Relaxed structures from a DFT study of interstitial O in amorphous In-Ga oxide (In:Ga = 2:1)

They can include metastable forms and reference structures, such as a clean host or a free molecule. Learned potentials proposed many of the starting structures, and made any amorphous part.

A periodic cell (Ga24In48O109, charge -2), relaxed in HSE06:
181
Lattice="13.2524 0 0 0 13.2524 0 0 0 13.2524" pbc="T T T"
In 7.009 3.195 0.076
O 9.764 6.814 0.106
O 13.164 0.963 0.16
O 6.737 10.848 0.243
O 10.499 2.121 0.546
Ga 12.222 2.709 0.628
O 11.984 4.628 0.609
Ga 0.543 5.256 0.589
O 11.645 11.579 0.621
Ga 10.179 5.065 0.704
In 3.971 0.167 0.82
O 1.82 3.949 0.834
O 4.725 9.089 0.815
O 9.617 9.663 0.823
Ga 3.644 7.567 0.941
O 3.106 11.577 0.964
O 7.08 5.119 1.145
O 7.202 7.733 1.088
O 0.778 10.16 1.101
O 8.402 12.822 1.276
Ga 12.418 13.026 1.336
O 4.38 5.974 1.408
O 2.716 1.663 1.484
In 3.795 3.911 1.487
In 9.143 7.971 1.887
In 9.907 11.402 1.883
O 7.583 2.475 2.013
In 0.599 8.297 2.008
In 9.343 1.258 2.143
O 0.789 6.232 2.098
Ga 6.089 6.457 2.113
Ga 1.676 11.351 2.099
In 6.589 11.445 2.225
O 12.887 2.507 2.359
O 9.669 5.299 2.423
O 2.743 8.324 2.385
O 5.336 13.194 2.399
O 11.068 0.011 2.598
O 11.297 7.822 2.644
O 0.529 12.78 2.614
In 1.397 1.559 3.124
O 4.712 3.172 3.162
O 8.27 10.775 3.203
In 8.089 4.321 3.374
O 5.533 7.871 3.351
Ga 4.133 9.135 3.364
In 6.192 1.624 3.465
O 5.184 10.651 3.574
O 2.555 10.952 3.607
O 10.066 2.676 3.713
O 6.327 5.423 3.746
O 0.21 9.334 3.839
O 10.946 10.793 3.755
Ga 11.877 2.935 3.871
O 8.762 7.634 3.875
Ga 11.654 9.115 3.914
In 1.093 5.152 3.952
In 10.705 6.205 4.046
O 8.692 0.374 4.129
O 12.247 4.706 4.191
In 4.071 12.35 4.222
O 2.733 0.69 4.442
Ga 4.815 4.559 4.434
O 3.254 5.567 4.387
In 12.086 12.57 4.376
O 1.595 3.194 4.478
O 7.432 2.831 4.735
O 12.548 1.406 4.817
In 6.989 7.977 4.813
O 5.699 0.208 4.897
In 9.031 11.621 4.91
Ga 8.987 1.925 5.093
O 0.816 6.832 5.115
O 9.308 5.12 5.151
O 3.482 8.852 5.184
In 1.569 10.22 5.28
O 11.266 7.944 5.363
In 2.997 2.246 5.812
O 0.149 11.715 5.762
O 4.655 3.494 5.917
In 2.748 6.985 5.852
O 10.71 12.304 6.034
O 6.389 9.371 6.212
O 3.202 11.52 6.153
O 8.986 9.914 6.254
O 6.938 6.482 6.354
Ga 8.661 5.842 6.662
In 13.012 7.62 6.734
Ga 10.19 8.686 6.746
In 4.491 9.943 6.733
O 8.097 12.327 6.715
In 6.18 0.13 6.83
In 12.839 1.52 6.846
O 9.769 1.795 6.752
O 1.392 8.907 6.967
O 4.191 1.049 7.235
Ga 7.484 10.542 7.277
Ga 9.809 0.009 7.405
O 1.58 1.455 7.387
O 12.22 3.387 7.421
O 4.032 6.559 7.43
O 1.478 5.82 7.54
O 9.295 7.344 7.573
O 11.78 9.227 7.587
O 5.731 11.523 7.616
In 12.416 11.556 7.586
In 2.745 12.82 7.709
O 6.911 1.716 7.832
Ga 5.818 6.43 7.809
In 5.19 2.931 7.922
O 12 6.202 7.864
O 11.747 0.3 8.044
Ga 13.213 4.852 7.99
O 9.197 4.812 8.128
O 3.219 3.717 8.32
In 10.332 3.042 8.413
O 6.176 4.72 8.409
O 1.142 11.554 8.584
Ga 2.957 5.579 8.672
O 3.876 9.82 8.688
In 1.81 9.499 8.994
O 9.152 0.044 9.115
O 7.448 10.094 9.054
O 11.123 11.09 9.139
O 6.089 7.561 9.206
In 10.451 6.169 9.336
In 1.847 2.587 9.358
O 0.612 4.257 9.6
Ga 11.54 9.372 9.587
In 5.48 10.957 9.678
O 3.478 12.661 9.676
In 7.441 1.131 9.787
O 8.745 2.78 9.819
In 7.681 4.556 9.765
O 2.442 7.675 9.842
In 7.991 8.258 9.826
O 10.181 8.193 9.924
O 0.003 8.902 10.034
O 5.467 2.313 10.06
O 0.795 1.063 10.232
O 11.056 3.976 10.217
O 3.91 5.629 10.265
O 8.528 6.287 10.539
In 10.531 12.483 10.482
O 6.305 12.735 10.485
In 4.452 7.695 10.623
In 1.579 12.382 10.666
O 11.93 6.308 10.868
In 4.471 0.722 11.004
O 11.009 1.151 11.03
O 2.953 2.74 11.133
Ga 12.714 4.56 11.052
In 4.655 3.973 11.202
O 4.896 9.798 11.346
In 1.037 7.518 11.405
O 12.744 12.287 11.359
Ga 12.728 0.98 11.521
O 1.686 10.488 11.534
O 6.658 4.497 11.58
In 9.764 2.603 11.739
O 11.06 9.769 11.674
O 7.968 8.951 11.826
O 9.09 11.837 11.817
O 7.9 1.574 12.082
O 13.053 2.957 12.109
O 0.806 5.565 12.079
O 5.835 7.356 12.142
In 11.145 7.71 12.135
O 2.705 0.289 12.226
Ga 9.28 10.113 12.33
In 7.573 6.237 12.591
O 2.755 7.943 12.628
In 12.914 10.458 12.565
In 7.352 12.765 12.606
O 5.493 0.436 12.802
In 1.858 2.191 12.816
O 9.053 4.239 12.787
In 3.318 10.076 12.766
O 12.993 8.197 13.015
Ga 6.316 9.028 12.985
O 4.877 3.207 13.172
